Relaxed structures: Fm-3m SrO(100) on Fm-3m ScN(100)

4 cells of SrO(100) on 5 of ScN(100), with [01-1] along [01-3]; the film is strained by −2.2% and −2.2% in the plane and +1.4% along its normal. The learned potential PET-MAD placed the film on the substrate, for up to three pairs of terminations. DFT then relaxed up to 6 Å on each side of the interface, with the rest of the substrate held and the rest of the film rigid, and the same atoms of each slab alone.

The interface (50 N, 28 O, 50 Sc and 28 Sr atoms), relaxed in r2SCAN+rVV10:
156
Lattice="3.1844 6.3688 0 -6.3688 3.1844 0 0 0 51.84" pbc="T T F"
Sc -1.592 1.591 6.582
N -3.184 3.183 6.554
N 0 3.183 6.554
Sc -4.777 4.775 6.582
Sc -1.592 4.775 6.582
Sc 1.592 4.775 6.582
N -3.184 6.367 6.554
N 0 6.367 6.554
Sc -1.592 7.959 6.582
N -3.184 9.552 6.554
N -1.594 1.591 8.739
N -4.778 4.775 8.739
N -1.594 4.775 8.739
N 1.591 4.775 8.739
N -1.594 7.96 8.739
Sc -6.366 3.185 8.755
Sc -3.182 3.185 8.755
Sc 0.003 3.185 8.755
Sc -3.182 6.369 8.755
Sc 0.003 6.369 8.755
N 0 0 10.974
Sc -1.592 1.592 10.974
N -3.184 3.184 10.974
N 0 3.184 10.974
Sc -4.777 4.777 10.974
Sc -1.592 4.777 10.974
Sc 1.592 4.777 10.974
N -3.184 6.369 10.974
N 0 6.369 10.974
Sc -1.592 7.961 10.974
Sc 0 0 13.225
N -1.592 1.592 13.225
Sc -3.184 3.184 13.225
Sc 0 3.184 13.225
N -4.777 4.777 13.225
N -1.592 4.777 13.225
N 1.592 4.777 13.225
Sc -3.184 6.369 13.225
Sc 0 6.369 13.225
N -1.592 7.961 13.225
N 0 0 15.477
Sc -1.592 1.592 15.477
N -3.184 3.184 15.477
N 0 3.184 15.477
Sc -4.777 4.777 15.477
Sc -1.592 4.777 15.477
Sc 1.592 4.777 15.477
N -3.184 6.369 15.477
N 0 6.369 15.477
Sc -1.592 7.961 15.477
Sc 0 0 17.729
N -1.592 1.592 17.729
Sc -3.184 3.184 17.729
Sc 0 3.184 17.729
N -4.777 4.777 17.729
N -1.592 4.777 17.729
N 1.592 4.777 17.729
Sc -3.184 6.369 17.729
Sc 0 6.369 17.729
N -1.592 7.961 17.729
N 0 0 19.981
Sc -1.592 1.592 19.981
N -3.184 3.184 19.981
N 0 3.184 19.981
Sc -4.777 4.777 19.981
Sc -1.592 4.777 19.981
Sc 1.592 4.777 19.981
N -3.184 6.369 19.981
N 0 6.369 19.981
Sc -1.592 7.961 19.981
N -1.592 1.593 22.221
Sc -6.359 3.186 22.218
Sc -3.193 3.184 22.218
Sc -0.001 3.194 22.218
N -4.78 4.775 22.219
N -1.589 4.772 22.219
N 1.591 4.782 22.218
Sc -3.183 6.37 22.217
Sc 0.002 6.36 22.218
N -1.587 7.964 22.218
Sc -1.593 1.594 24.431
N -3.182 6.37 24.421
N -6.357 3.179 24.467
N -3.194 3.193 24.47
N 0.008 3.196 24.469
Sc 1.629 4.75 24.474
Sc -4.746 4.814 24.475
Sc -1.627 4.805 24.476
N -0.006 6.358 24.469
Sc -1.618 7.927 24.475
N -1.593 1.591 26.6
Sc -6.347 3.222 26.587
Sc -3.207 3.154 26.596
Sc -0.031 3.204 26.59
Sc 0.037 6.345 26.593
N -1.611 4.733 26.711
N -4.819 4.804 26.707
N 1.619 4.822 26.703
N -1.546 7.942 26.706
Sc -3.176 6.38 27.029
O -3.153 6.397 29.168
Sr 0.853 2.326 29.685
Sr -2.248 4.032 29.679
Sr 2.335 5.595 29.687
Sr -0.768 7.297 29.682
O -1.546 1.631 29.898
O -4.727 3.219 29.877
O 0.04 4.823 29.877
Sr -1.549 1.631 32.317
O 0.877 2.431 32.297
Sr -4.731 3.222 32.316
O -2.348 4.055 32.301
Sr 0.044 4.815 32.316
O 2.437 5.574 32.294
O -0.789 7.199 32.297
Sr -3.14 6.406 32.375
O -1.547 1.631 34.921
Sr 0.841 2.427 34.921
O -4.732 3.223 34.921
Sr -2.343 4.019 34.921
O 0.045 4.815 34.921
Sr 2.433 5.611 34.921
O -3.139 6.407 34.921
Sr -0.751 7.203 34.921
Sr -1.547 1.631 37.532
O 0.841 2.427 37.532
Sr -4.732 3.223 37.532
O -2.343 4.019 37.532
Sr 0.045 4.815 37.532
O 2.433 5.611 37.532
Sr -3.139 6.407 37.532
O -0.751 7.203 37.532
O -1.547 1.631 40.142
Sr 0.841 2.427 40.142
O -4.732 3.223 40.142
Sr -2.343 4.019 40.142
O 0.045 4.815 40.142
Sr 2.433 5.611 40.142
O -3.139 6.407 40.142
Sr -0.751 7.203 40.142
O 0.841 2.427 42.747
O -2.343 4.019 42.747
O 2.433 5.612 42.747
O -0.751 7.204 42.747
Sr -1.547 1.632 42.753
Sr -4.731 3.224 42.753
Sr 0.045 4.817 42.753
Sr -3.139 6.409 42.753
O -1.546 1.626 45.259
Sr 0.841 2.426 45.343
O -4.73 3.218 45.259
Sr -2.343 4.019 45.343
O 0.046 4.81 45.259
Sr 2.434 5.611 45.343
O -3.138 6.402 45.259
Sr -0.751 7.203 45.343

The strained slab of Fm-3m SrO(100) alone (28 O and 28 Sr atoms), relaxed in r2SCAN+rVV10:
56
Lattice="3.1844 6.3688 0 -6.3688 3.1844 0 0 0 28.8" pbc="T T F"
Sr 0.853 2.437 6.611
Sr -2.331 4.03 6.611
Sr 2.445 5.622 6.611
Sr -0.739 7.214 6.611
O -1.535 1.64 6.676
O -4.72 3.232 6.676
O 0.057 4.825 6.676
O -3.127 6.417 6.676
Sr -1.536 1.642 9.192
O 0.853 2.438 9.164
Sr -4.72 3.234 9.191
O -2.332 4.03 9.164
Sr 0.057 4.826 9.191
O 2.445 5.622 9.164
Sr -3.128 6.418 9.191
O -0.739 7.214 9.164
O -1.535 1.642 11.79
Sr 0.853 2.438 11.79
O -4.72 3.234 11.79
Sr -2.331 4.03 11.79
O 0.057 4.826 11.79
Sr 2.445 5.622 11.79
O -3.127 6.418 11.79
Sr -0.739 7.215 11.79
Sr -1.535 1.642 14.401
O 0.853 2.438 14.401
Sr -4.72 3.234 14.401
O -2.331 4.03 14.401
Sr 0.057 4.826 14.401
O 2.445 5.622 14.401
Sr -3.127 6.418 14.401
O -0.739 7.215 14.401
O -1.535 1.642 17.011
Sr 0.853 2.438 17.011
O -4.72 3.234 17.011
Sr -2.331 4.03 17.011
O 0.057 4.826 17.011
Sr 2.445 5.622 17.011
O -3.127 6.418 17.011
Sr -0.739 7.215 17.011
Sr -1.535 1.644 19.622
O 0.853 2.438 19.615
Sr -4.719 3.236 19.622
O -2.331 4.031 19.615
Sr 0.057 4.828 19.622
O 2.445 5.623 19.615
Sr -3.127 6.42 19.622
O -0.739 7.215 19.615
O -1.534 1.637 22.128
O -4.718 3.229 22.128
O 0.058 4.821 22.128
O -3.126 6.414 22.128
Sr 0.853 2.438 22.212
Sr -2.331 4.03 22.212
Sr 2.446 5.622 22.212
Sr -0.739 7.214 22.212
